Relaxed structures from a DFT study of 1,3-dimethylimidazol-2-ylidene adsorbed on bare RuO2(110)

They can include metastable forms and reference structures, such as a clean host or a free molecule. Learned potentials proposed many of the starting structures, and made any amorphous part.

A slab (C5H8N2O72Ru36, net moment 10.3 μB), relaxed in r2SCAN+rVV10 with the first 36 atoms held:
123
Lattice="11.253 0 0 -4.1649 10.4539 0 0 0 30" pbc="T T F"
O 0 0 5
O 8.683 1.742 5
O 6.114 3.484 5
O 3.544 5.227 5
O 0.975 6.969 5
O -1.594 8.711 5
O 2.367 0.725 6.229
Ru 4.341 0.871 6.229
Ru 9.967 0.871 6.229
O 6.316 1.017 6.229
O -0.202 2.467 6.229
Ru 1.772 2.613 6.229
Ru 7.398 2.613 6.229
O 3.747 2.759 6.229
O 8.481 4.21 6.229
Ru -0.797 4.356 6.229
Ru 4.829 4.356 6.229
O 1.177 4.501 6.229
O 5.911 5.952 6.229
Ru 2.26 6.098 6.229
Ru 7.886 6.098 6.229
O -1.392 6.244 6.229
O 3.342 7.694 6.229
Ru -0.31 7.84 6.229
Ru 5.316 7.84 6.229
O 7.29 7.986 6.229
O 0.773 9.436 6.229
Ru -2.879 9.582 6.229
Ru 2.747 9.582 6.229
O 4.721 9.728 6.229
O 0 0 7.457
O 8.683 1.742 7.457
O 6.114 3.484 7.457
O 3.544 5.227 7.457
O 0.975 6.969 7.457
O -1.594 8.711 7.457
O 4.341 0.87 8.1
O 1.774 2.611 8.1
O -0.8 4.356 8.104
O 7.885 6.097 8.107
O 5.317 7.838 8.104
O 2.744 9.583 8.1
Ru 5.625 -0.001 9.324
Ru 3.057 1.741 9.324
Ru 0.485 3.485 9.319
Ru 9.156 5.236 9.34
Ru 6.615 6.959 9.34
Ru 4.032 8.71 9.319
Ru -0.001 -0.001 9.414
O 1.974 0.146 9.379
O 6.709 1.594 9.378
Ru 8.683 1.741 9.415
O -0.596 1.887 9.376
O 4.137 3.338 9.378
Ru 6.112 3.482 9.415
O 8.085 3.63 9.382
O 1.569 5.08 9.375
Ru 3.543 5.226 9.415
O 5.519 5.37 9.382
O -1.002 6.824 9.381
Ru 0.974 6.968 9.415
O 2.948 7.114 9.376
O 7.685 8.564 9.38
Ru -1.595 8.712 9.416
O 0.38 8.857 9.379
O 5.113 10.307 9.375
O 4.341 0.87 10.569
O 1.771 2.612 10.562
O -0.794 4.353 10.554
O 7.887 6.098 10.585
O 5.312 7.842 10.554
O 2.746 9.582 10.562
O 11.249 0.003 11.344
O 8.685 1.736 11.344
O 6.101 3.466 11.341
O 3.537 5.225 11.343
O 0.977 6.966 11.344
O -1.586 8.725 11.342
Ru 4.34 0.869 12.42
Ru 1.774 2.609 12.412
Ru -0.804 4.357 12.404
Ru 5.319 7.834 12.404
Ru 2.741 9.583 12.412
O 2.378 0.74 12.631
O 6.302 0.998 12.632
O -0.186 2.48 12.61
Ru 7.402 2.617 12.648
O 3.734 2.74 12.632
O 8.488 4.217 12.561
Ru 4.83 4.36 12.647
O 1.168 4.477 12.61
O 5.915 5.961 12.557
Ru 7.883 6.096 12.572
O -1.4 6.23 12.566
O 3.347 7.715 12.607
Ru -0.315 7.831 12.649
O 7.28 7.975 12.563
O 0.781 9.453 12.631
Ru -2.887 9.575 12.649
O 4.701 9.711 12.609
Ru 9.966 0.869 12.663
Ru 2.257 6.096 12.663
O 8.694 1.755 13.788
O 6.129 3.507 13.768
O 3.552 5.243 13.787
O 0.964 6.951 13.788
O -1.614 8.684 13.77
O 7.074 10.437 13.788
H 9.635 3.773 14.63
H -0.599 5.315 14.637
H 5.058 6.861 14.614
H 6.108 8.386 14.614
C 7.866 6.085 14.661
C 5.797 7.476 15.144
C -1.328 4.687 15.164
N 8.743 5.47 15.506
N 6.963 6.675 15.496
H -0.854 4.37 16.091
H 5.323 7.806 16.067
C 8.39 5.671 16.82
C 7.272 6.428 16.814
H 8.961 5.261 17.633
H 6.673 6.81 17.62

A slab (C5H8N2O72Ru36, net moment 9.4 μB), relaxed in r2SCAN+rVV10 with the first 36 atoms held:
123
Lattice="11.253 0 0 -4.1649 10.4539 0 0 0 30" pbc="T T F"
O 0 0 5
O 8.683 1.742 5
O 6.114 3.484 5
O 3.544 5.227 5
O 0.975 6.969 5
O -1.594 8.711 5
O 2.367 0.725 6.229
Ru 4.341 0.871 6.229
Ru 9.967 0.871 6.229
O 6.316 1.017 6.229
O -0.202 2.467 6.229
Ru 1.772 2.613 6.229
Ru 7.398 2.613 6.229
O 3.747 2.759 6.229
O 8.481 4.21 6.229
Ru -0.797 4.356 6.229
Ru 4.829 4.356 6.229
O 1.177 4.501 6.229
O 5.911 5.952 6.229
Ru 2.26 6.098 6.229
Ru 7.886 6.098 6.229
O -1.392 6.244 6.229
O 3.342 7.694 6.229
Ru -0.31 7.84 6.229
Ru 5.316 7.84 6.229
O 7.29 7.986 6.229
O 0.773 9.436 6.229
Ru -2.879 9.582 6.229
Ru 2.747 9.582 6.229
O 4.721 9.728 6.229
O 0 0 7.457
O 8.683 1.742 7.457
O 6.114 3.484 7.457
O 3.544 5.227 7.457
O 0.975 6.969 7.457
O -1.594 8.711 7.457
O 4.338 0.87 8.1
O 1.769 2.61 8.102
O -0.794 4.358 8.102
O 7.889 6.099 8.1
O 5.318 7.842 8.1
O 2.745 9.58 8.1
Ru 3.055 1.742 9.327
Ru 0.487 3.484 9.331
Ru -2.08 5.227 9.327
Ru 6.604 6.972 9.324
Ru 4.031 8.711 9.322
Ru 1.458 10.451 9.324
Ru 0.001 0.001 9.407
O 1.975 0.144 9.391
O 6.706 1.596 9.376
Ru 8.681 1.743 9.414
O -0.598 1.89 9.383
O 4.14 3.337 9.377
Ru 6.114 3.484 9.414
O 8.087 3.631 9.377
O 1.573 5.079 9.383
Ru 3.547 5.226 9.414
O 5.522 5.373 9.376
O -1 6.824 9.391
Ru 0.973 6.968 9.407
O 2.95 7.113 9.381
O 7.685 8.568 9.389
Ru -1.595 8.711 9.438
O 0.378 8.855 9.39
O 5.113 10.309 9.381
O 4.339 0.867 10.557
O 1.77 2.61 10.572
O -0.796 4.359 10.572
O 7.889 6.102 10.557
O 5.318 7.841 10.558
O 2.744 9.582 10.558
O 8.669 1.75 11.344
O 6.114 3.484 11.349
O 3.559 5.218 11.344
O 11.235 0.022 11.351
O 0.993 6.946 11.351
O -1.595 8.711 11.375
Ru 4.336 0.873 12.41
Ru 1.77 2.612 12.426
Ru -0.795 4.356 12.426
Ru 7.892 6.095 12.41
Ru 5.314 7.845 12.41
Ru 2.748 9.578 12.41
O 2.364 0.728 12.634
O 6.294 0.992 12.624
O -0.197 2.494 12.63
O 3.732 2.737 12.621
O 8.495 4.232 12.621
O 1.172 4.474 12.63
O 5.934 5.977 12.624
O -1.39 6.24 12.633
O 3.362 7.709 12.627
Ru -0.244 7.8 12.583
O 7.284 7.987 12.564
O 0.779 9.435 12.565
Ru -2.947 9.622 12.583
O 4.701 9.713 12.627
Ru 9.939 0.892 12.691
Ru 7.394 2.614 12.662
Ru 4.834 4.354 12.662
Ru 2.288 6.076 12.691
O 11.183 0.033 13.812
O 8.666 1.744 13.819
O 6.114 3.484 13.791
O 3.561 5.225 13.819
O 1.044 6.935 13.812
O -1.596 8.711 14.035
H 1.199 8.719 15.042
H 6.863 8.694 15.037
H 7.398 6.987 15.114
H 0.659 10.424 15.118
C -1.597 8.706 15.311
C 7.31 7.923 15.668
C 0.749 9.488 15.673
N -2.633 8.367 16.117
N -0.56 9.041 16.119
H 6.698 7.752 16.55
H 1.359 9.661 16.555
C -2.24 8.492 17.434
C -0.954 8.906 17.436
H -2.913 8.274 18.243
H -0.281 9.119 18.246

A slab (C5H8N2O72Ru36, net moment 9.5 μB), relaxed in r2SCAN+rVV10 with the first 36 atoms held:
123
Lattice="11.253 0 0 -4.1649 10.4539 0 0 0 30" pbc="T T F"
O 0 0 5
O 8.683 1.742 5
O 6.114 3.484 5
O 3.544 5.227 5
O 0.975 6.969 5
O -1.594 8.711 5
O 2.367 0.725 6.229
Ru 4.341 0.871 6.229
Ru 9.967 0.871 6.229
O 6.316 1.017 6.229
O -0.202 2.467 6.229
Ru 1.772 2.613 6.229
Ru 7.398 2.613 6.229
O 3.747 2.759 6.229
O 8.481 4.21 6.229
Ru -0.797 4.356 6.229
Ru 4.829 4.356 6.229
O 1.177 4.501 6.229
O 5.911 5.952 6.229
Ru 2.26 6.098 6.229
Ru 7.886 6.098 6.229
O -1.392 6.244 6.229
O 3.342 7.694 6.229
Ru -0.31 7.84 6.229
Ru 5.316 7.84 6.229
O 7.29 7.986 6.229
O 0.773 9.436 6.229
Ru -2.879 9.582 6.229
Ru 2.747 9.582 6.229
O 4.721 9.728 6.229
O 0 0 7.457
O 8.683 1.742 7.457
O 6.114 3.484 7.457
O 3.544 5.227 7.457
O 0.975 6.969 7.457
O -1.594 8.711 7.457
O 4.34 0.861 8.103
O 1.767 2.604 8.102
O -0.806 4.356 8.1
O 7.882 6.096 8.102
O 5.316 7.836 8.103
O 2.742 9.571 8.106
Ru 3.063 1.732 9.328
Ru 0.481 3.486 9.316
Ru 9.166 5.227 9.33
Ru 6.599 6.966 9.332
Ru 4.032 8.706 9.329
Ru 1.455 10.452 9.334
O 1.974 0.14 9.396
O 6.706 1.593 9.367
Ru 8.679 1.738 9.412
O -0.599 1.884 9.39
O 4.139 3.332 9.364
Ru 6.111 3.479 9.413
O 8.085 3.628 9.383
O 1.568 5.078 9.368
Ru 3.542 5.22 9.407
O 5.518 5.368 9.382
O -1.006 6.822 9.383
Ru 0.967 6.967 9.4
O 2.948 7.108 9.388
O 7.681 8.56 9.383
Ru -1.601 8.707 9.435
O 0.372 8.855 9.397
O 5.11 10.305 9.376
Ru 7.087 10.446 9.409
O 1.771 2.624 10.532
O 4.358 0.883 10.576
O -0.799 4.363 10.569
O 7.886 6.102 10.576
O 5.322 7.842 10.579
O 2.746 9.58 10.562
O 8.652 1.728 11.342
O 6.101 3.463 11.348
O 3.55 5.198 11.335
O 0.976 6.926 11.338
O -1.613 8.683 11.372
O 7.042 10.416 11.354
Ru 1.743 2.607 12.377
Ru -0.82 4.349 12.423
Ru 7.866 6.082 12.428
Ru 5.321 7.825 12.433
Ru 2.743 9.561 12.416
O 2.321 0.731 12.453
Ru 4.305 0.84 12.46
O 6.286 0.963 12.625
O -0.218 2.484 12.594
O 3.703 2.721 12.592
O 8.47 4.215 12.619
O 1.151 4.468 12.626
O 5.915 5.948 12.625
O 3.366 7.689 12.616
Ru -0.262 7.78 12.556
O 0.779 9.4 12.551
Ru -2.938 9.627 12.598
O 4.695 9.696 12.649
Ru 9.93 0.875 12.688
Ru 7.376 2.583 12.658
Ru 4.814 4.325 12.653
Ru 2.288 6.057 12.674
O -1.417 6.232 12.666
O 7.294 7.97 12.7
O 11.216 0.075 13.804
O 8.663 1.738 13.818
O 6.076 3.433 13.795
O 3.537 5.189 13.819
O 1.044 6.923 13.769
O -1.503 8.977 14.218
N 3.867 0.541 14.718
H 1.819 1.12 14.736
C -0.612 9.601 14.847
H 3.021 2.46 14.924
C 2.759 1.436 15.192
H 5.555 1.699 15.436
C 5.074 0.733 15.457
H -0.577 7.179 15.743
N 0.275 9.065 15.694
C 1.242 10.025 16.027
H 1.142 7.215 16.118
H 2.683 1.349 16.277
C 0.199 7.732 16.265
H 2.097 9.754 16.622
H -0.046 7.819 17.325

A slab (C5H8N2O72Ru36, net moment 9.4 μB), relaxed in r2SCAN+rVV10 with the first 36 atoms held:
123
Lattice="11.253 0 0 -4.1649 10.4539 0 0 0 30" pbc="T T F"
O 0 0 5
O 8.683 1.742 5
O 6.114 3.484 5
O 3.544 5.227 5
O 0.975 6.969 5
O -1.594 8.711 5
O 2.367 0.725 6.229
Ru 4.341 0.871 6.229
Ru 9.967 0.871 6.229
O 6.316 1.017 6.229
O -0.202 2.467 6.229
Ru 1.772 2.613 6.229
Ru 7.398 2.613 6.229
O 3.747 2.759 6.229
O 8.481 4.21 6.229
Ru -0.797 4.356 6.229
Ru 4.829 4.356 6.229
O 1.177 4.501 6.229
O 5.911 5.952 6.229
Ru 2.26 6.098 6.229
Ru 7.886 6.098 6.229
O -1.392 6.244 6.229
O 3.342 7.694 6.229
Ru -0.31 7.84 6.229
Ru 5.316 7.84 6.229
O 7.29 7.986 6.229
O 0.773 9.436 6.229
Ru -2.879 9.582 6.229
Ru 2.747 9.582 6.229
O 4.721 9.728 6.229
O 0 0 7.457
O 8.683 1.742 7.457
O 6.114 3.484 7.457
O 3.544 5.227 7.457
O 0.975 6.969 7.457
O -1.594 8.711 7.457
O 4.339 0.871 8.101
O 1.77 2.611 8.102
O -0.792 4.359 8.103
O 7.891 6.1 8.102
O 5.32 7.844 8.101
O 2.745 9.583 8.099
Ru 3.056 1.743 9.328
Ru 0.489 3.484 9.329
Ru -2.081 5.228 9.329
Ru 6.608 6.971 9.327
Ru 4.032 8.714 9.32
Ru 1.459 10.452 9.325
Ru 0.004 0.001 9.409
O 1.976 0.146 9.389
O 6.707 1.597 9.379
Ru 8.682 1.744 9.414
O -0.597 1.89 9.382
O 4.141 3.339 9.379
Ru 6.115 3.486 9.415
O 8.088 3.632 9.374
O 1.574 5.08 9.381
Ru 3.548 5.228 9.413
O 5.523 5.374 9.374
O -0.999 6.825 9.392
Ru 0.976 6.969 9.403
O 2.952 7.115 9.375
O 7.687 8.568 9.392
Ru -1.594 8.712 9.438
O 0.379 8.856 9.388
O 5.114 10.311 9.384
O 4.339 0.867 10.56
O 1.772 2.61 10.574
O -0.794 4.359 10.566
O 7.89 6.096 10.564
O 5.316 7.841 10.552
O 2.743 9.582 10.56
O 8.67 1.758 11.344
O 6.117 3.493 11.349
O 3.558 5.224 11.344
O 1.004 6.954 11.342
O -0.012 0.031 11.356
O -1.594 8.719 11.373
Ru 4.337 0.882 12.413
Ru 1.774 2.616 12.428
Ru -0.79 4.359 12.419
Ru 7.886 6.111 12.421
Ru 5.303 7.86 12.402
Ru 2.743 9.591 12.412
O 7.269 8.006 12.541
O 2.367 0.731 12.647
O 6.293 1.005 12.626
O -0.194 2.498 12.637
O 3.737 2.745 12.623
O 8.504 4.237 12.614
O 1.174 4.479 12.628
O 5.923 5.993 12.613
O -1.383 6.243 12.608
O 3.355 7.72 12.634
Ru -0.241 7.803 12.569
O 0.774 9.444 12.586
Ru -2.949 9.626 12.588
O 4.694 9.726 12.621
Ru 9.939 0.898 12.696
Ru 7.399 2.625 12.661
Ru 4.836 4.367 12.659
Ru 2.287 6.083 12.692
O 11.177 0.027 13.805
O 8.668 1.755 13.823
O 6.128 3.51 13.792
O 3.561 5.233 13.82
O 1.037 6.934 13.813
O -1.582 8.662 14.049
H 8.042 5.785 14.734
H 7.275 7.428 14.69
C -1.468 8.201 15.232
H 1.372 8.846 15.171
H 0.265 10.241 15.218
C 7.792 6.696 15.306
C 0.642 9.385 15.777
N -2.265 7.298 15.859
H 7.138 6.382 16.117
N -0.464 8.5 16.089
H 1.084 9.729 16.708
C -1.731 7.013 17.102
C -0.611 7.756 17.241
H -2.205 6.314 17.768
H 0.092 7.826 18.05

A slab (C5H8N2O72Ru36, net moment 8.7 μB), relaxed in r2SCAN+rVV10 with the first 36 atoms held:
123
Lattice="11.253 0 0 -4.1649 10.4539 0 0 0 30" pbc="T T F"
O 0 0 5
O 8.683 1.742 5
O 6.114 3.484 5
O 3.544 5.227 5
O 0.975 6.969 5
O -1.594 8.711 5
O 2.367 0.725 6.229
Ru 4.341 0.871 6.229
Ru 9.967 0.871 6.229
O 6.316 1.017 6.229
O -0.202 2.467 6.229
Ru 1.772 2.613 6.229
Ru 7.398 2.613 6.229
O 3.747 2.759 6.229
O 8.481 4.21 6.229
Ru -0.797 4.356 6.229
Ru 4.829 4.356 6.229
O 1.177 4.501 6.229
O 5.911 5.952 6.229
Ru 2.26 6.098 6.229
Ru 7.886 6.098 6.229
O -1.392 6.244 6.229
O 3.342 7.694 6.229
Ru -0.31 7.84 6.229
Ru 5.316 7.84 6.229
O 7.29 7.986 6.229
O 0.773 9.436 6.229
Ru -2.879 9.582 6.229
Ru 2.747 9.582 6.229
O 4.721 9.728 6.229
O 0 0 7.457
O 8.683 1.742 7.457
O 6.114 3.484 7.457
O 3.544 5.227 7.457
O 0.975 6.969 7.457
O -1.594 8.711 7.457
O 4.331 0.857 8.105
O 1.756 2.604 8.102
O -0.807 4.344 8.104
O 7.876 6.084 8.104
O 5.31 7.821 8.102
O 2.734 9.56 8.106
O 6.704 1.582 9.347
Ru 3.053 1.732 9.327
Ru 0.479 3.476 9.332
Ru 9.161 5.217 9.334
Ru 6.591 6.958 9.331
Ru 4.013 8.704 9.336
Ru 1.46 10.437 9.337
O 1.965 0.139 9.394
Ru 8.675 1.726 9.409
O -0.6 1.873 9.41
O 4.133 3.326 9.352
Ru 6.108 3.467 9.409
O 8.082 3.618 9.389
O 1.566 5.064 9.365
Ru 3.536 5.21 9.412
O 5.513 5.36 9.398
O -1.016 6.815 9.369
Ru 0.956 6.955 9.401
O 2.943 7.099 9.404
O 7.667 8.552 9.351
Ru -1.616 8.704 9.395
O 0.363 8.848 9.391
O 5.108 10.294 9.364
Ru 7.082 10.434 9.417
O 4.344 0.921 10.562
O 1.779 2.615 10.569
O -0.799 4.362 10.581
O 7.884 6.099 10.582
O 5.317 7.848 10.58
O 2.788 9.607 10.563
O 8.639 1.696 11.335
O 6.097 3.423 11.339
O 0.96 6.856 11.327
O -1.689 8.645 11.32
O 3.543 5.129 11.359
O 7.036 10.365 11.374
O 0.726 9.349 12.184
Ru 1.754 2.566 12.424
Ru -0.819 4.317 12.434
Ru 7.848 6.062 12.434
Ru -0.362 7.804 12.406
Ru 5.295 7.804 12.437
O 2.329 0.697 12.526
Ru 4.322 0.752 12.453
Ru 2.67 9.521 12.547
O 6.273 0.945 12.623
O -0.22 2.455 12.595
O 8.469 4.191 12.606
O 5.901 5.924 12.611
Ru 2.305 6.028 12.598
O 3.337 7.645 12.561
Ru 9.902 0.839 12.687
O 3.727 2.641 12.714
Ru 7.369 2.562 12.659
Ru 4.828 4.271 12.694
O 1.154 4.458 12.669
O -1.434 6.216 12.707
O 7.27 7.945 12.741
Ru -2.948 9.609 12.69
O 4.634 9.663 12.749
O 11.182 0.05 13.806
O 8.645 1.729 13.819
O 6.129 3.435 13.828
O 3.594 5.158 13.786
O 1.036 7.108 13.816
C 1.766 9.416 14.492
N 0.469 10.233 14.494
O -1.775 9.404 14.648
C -0.56 9.263 14.839
C 1.316 7.995 14.882
H -1.169 6.531 15.097
H 5.389 1.608 15.2
H 2.43 9.834 15.252
C 4.632 0.882 15.495
H 3.654 1.364 15.479
N 0.01 8.234 15.5
H 2.015 7.51 15.568
C -0.807 7.117 15.944
H 4.842 0.49 16.495
H -1.656 7.508 16.502
H -0.198 6.487 16.59

A slab (C5H8N2O72Ru36, net moment 5.6 μB), relaxed in rev-vdW-DF2 with the first 36 atoms held:
123
Lattice="11.316 0 0 -4.1882 10.5124 0 0 0 30.168" pbc="T T F"
O 0 0 5.028
O 8.732 1.752 5.028
O 6.148 3.503 5.028
O 3.564 5.256 5.028
O 0.981 7.008 5.028
O -1.603 8.76 5.028
O 2.38 0.729 6.264
Ru 4.365 0.876 6.264
Ru 10.023 0.876 6.264
O 6.351 1.023 6.264
O -0.203 2.481 6.264
Ru 1.782 2.628 6.264
Ru 7.439 2.628 6.264
O 3.768 2.775 6.264
O 8.528 4.234 6.264
Ru -0.802 4.38 6.264
Ru 4.856 4.38 6.264
O 1.184 4.526 6.264
O 5.944 5.985 6.264
Ru 2.273 6.132 6.264
Ru 7.93 6.132 6.264
O -1.4 6.279 6.264
O 3.361 7.737 6.264
Ru -0.312 7.884 6.264
Ru 5.346 7.884 6.264
O 7.331 8.031 6.264
O 0.777 9.489 6.264
Ru -2.895 9.636 6.264
Ru 2.762 9.636 6.264
O 4.747 9.783 6.264
O 0 0 7.499
O 8.732 1.752 7.499
O 6.148 3.503 7.499
O 3.564 5.256 7.499
O 0.981 7.008 7.499
O -1.603 8.76 7.499
O 4.365 0.875 8.157
O 1.783 2.626 8.156
O -0.805 4.381 8.16
O 7.929 6.131 8.162
O 5.347 7.882 8.16
O 2.759 9.637 8.156
Ru 5.656 0 9.372
O 1.979 0.138 9.43
O 6.751 1.611 9.429
Ru 3.074 1.75 9.373
O -0.604 1.89 9.426
O 4.166 3.365 9.429
Ru 0.489 3.503 9.366
O 8.125 3.644 9.431
O 1.583 5.116 9.425
Ru 9.208 5.264 9.383
O 5.545 5.393 9.431
O -1.004 6.869 9.43
Ru 6.65 6.998 9.383
O 2.959 7.147 9.426
O 7.733 8.619 9.43
Ru 4.053 8.76 9.366
O 0.376 8.898 9.43
O 5.146 10.372 9.425
Ru 8.731 1.751 9.456
Ru 6.146 3.501 9.457
Ru 3.563 5.256 9.456
Ru 0.979 7.007 9.456
Ru -1.604 8.761 9.457
Ru 7.126 10.511 9.456
O 4.365 0.875 10.603
O 1.782 2.626 10.597
O -0.799 4.377 10.588
O 7.93 6.131 10.618
O 5.34 7.887 10.587
O 2.759 9.636 10.596
O 8.731 1.75 11.391
O 6.139 3.492 11.389
O 3.56 5.256 11.391
O 0.977 7.004 11.391
O -1.6 8.767 11.39
O 7.123 10.511 11.391
Ru 4.363 0.874 12.478
Ru 1.78 2.625 12.473
Ru -0.811 4.381 12.459
Ru 5.348 7.878 12.459
Ru 2.758 9.635 12.472
O 2.393 0.748 12.634
O 6.333 0.999 12.634
O -0.19 2.498 12.62
O 3.75 2.751 12.635
O 8.537 4.246 12.601
O 1.169 4.502 12.622
O 5.95 5.998 12.595
Ru 7.926 6.13 12.635
O -1.414 6.26 12.604
O 3.368 7.758 12.619
O 7.318 8.014 12.599
O 0.788 9.509 12.634
O 4.727 9.762 12.62
Ru 10.021 0.873 12.701
Ru 7.445 2.63 12.687
Ru 4.854 4.386 12.686
Ru 2.269 6.13 12.701
Ru -0.317 7.873 12.688
Ru -2.907 9.629 12.686
O 8.738 1.761 13.819
O 6.163 3.528 13.786
O 3.57 5.268 13.818
O 0.97 6.994 13.818
O -1.625 8.732 13.787
O 7.115 10.497 13.817
H 9.675 3.793 14.706
H -0.615 5.347 14.697
C 7.903 6.124 14.718
H 5.077 6.906 14.672
H 6.142 8.439 14.663
C -1.35 4.72 15.236
C 5.826 7.525 15.201
N 8.781 5.507 15.573
N 6.993 6.718 15.557
H 5.349 7.866 16.128
H -0.867 4.409 16.17
C 8.421 5.71 16.891
C 7.298 6.471 16.881
H 8.992 5.299 17.714
H 6.695 6.856 17.692

A slab (C5H8N2O72Ru36, net moment 7.9 μB), relaxed in vdW-DF2 with the first 36 atoms held:
123
Lattice="11.6063 0 0 -4.2956 10.7821 0 0 0 30.942" pbc="T T F"
O 0 0 5.157
O 8.956 1.797 5.157
O 6.306 3.593 5.157
O 3.655 5.391 5.157
O 1.006 7.188 5.157
O -1.644 8.985 5.157
O 2.441 0.748 6.425
Ru 4.477 0.898 6.425
Ru 10.28 0.898 6.425
O 6.514 1.049 6.425
O -0.208 2.545 6.425
Ru 1.828 2.695 6.425
Ru 7.63 2.695 6.425
O 3.865 2.846 6.425
O 8.747 4.342 6.425
Ru -0.822 4.493 6.425
Ru 4.981 4.493 6.425
O 1.214 4.642 6.425
O 6.097 6.139 6.425
Ru 2.331 6.29 6.425
Ru 8.134 6.29 6.425
O -1.436 6.44 6.425
O 3.447 7.936 6.425
Ru -0.32 8.086 6.425
Ru 5.483 8.086 6.425
O 7.519 8.237 6.425
O 0.797 9.732 6.425
Ru -2.969 9.883 6.425
Ru 2.833 9.883 6.425
O 4.869 10.034 6.425
O 0 0 7.691
O 8.956 1.797 7.691
O 6.306 3.593 7.691
O 3.655 5.391 7.691
O 1.006 7.188 7.691
O -1.644 8.985 7.691
O 4.478 0.898 8.367
O 1.831 2.694 8.365
O -0.826 4.496 8.369
O 8.134 6.29 8.375
O 5.488 8.084 8.369
O 2.831 9.885 8.366
Ru 5.803 0.001 9.618
Ru 3.154 1.797 9.618
Ru 0.502 3.595 9.607
Ru 9.44 5.404 9.636
Ru 6.828 7.175 9.636
Ru 4.16 8.985 9.608
Ru 0 0 9.7
O 2.033 0.147 9.673
O 6.924 1.651 9.674
Ru 8.957 1.798 9.7
O -0.616 1.943 9.668
O 4.272 3.449 9.673
Ru 6.306 3.593 9.701
O 8.337 3.742 9.675
O 1.623 5.245 9.668
Ru 3.656 5.392 9.7
O 5.693 5.535 9.675
O -1.031 7.044 9.676
Ru 1.006 7.188 9.7
O 3.039 7.335 9.668
O 7.931 8.837 9.675
Ru -1.644 8.986 9.701
O 0.39 9.13 9.673
O 5.278 10.636 9.668
O 4.479 0.899 10.885
O 1.829 2.695 10.881
O -0.822 4.492 10.863
O 8.134 6.29 10.92
O 5.484 8.087 10.863
O 2.833 9.884 10.881
O 11.605 0 11.681
O 8.96 1.798 11.682
O 6.303 3.589 11.68
O 3.656 5.395 11.681
O 1.008 7.186 11.681
O -1.64 8.992 11.68
Ru 4.479 0.899 12.803
Ru 1.831 2.695 12.8
Ru -0.824 4.495 12.766
Ru 5.488 8.085 12.766
Ru 2.832 9.886 12.8
O 2.459 0.771 12.975
Ru 10.283 0.899 13.043
O 6.499 1.028 12.974
O -0.189 2.568 12.965
Ru 7.639 2.699 13.023
O 3.851 2.823 12.974
O 8.768 4.356 12.961
Ru 4.982 4.501 13.022
O 1.201 4.619 12.964
O 6.104 6.163 12.961
Ru 2.332 6.29 13.043
Ru 8.135 6.29 13.014
O -1.44 6.418 12.958
O 3.463 7.962 12.966
Ru -0.319 8.08 13.021
O 7.501 8.224 12.961
O 0.812 9.758 12.975
Ru -2.976 9.882 13.023
O 4.853 10.013 12.964
O 6.321 3.615 14.144
O -1.658 8.965 14.143
O 11.6 0.002 14.177
O 8.965 1.797 14.177
O 3.653 5.397 14.177
O 1.01 7.183 14.177
H 9.954 4 15.164
H -0.627 5.514 15.17
C 8.143 6.297 15.184
H 5.317 7.063 15.18
H 6.313 8.596 15.166
C -1.356 4.901 15.705
C 6.036 7.69 15.71
N 9.055 5.707 16.038
N 7.248 6.906 16.041
H -0.896 4.584 16.639
H 5.574 8 16.646
C 8.731 5.951 17.369
C 7.601 6.7 17.371
H 9.326 5.573 18.178
H 7.022 7.1 18.182
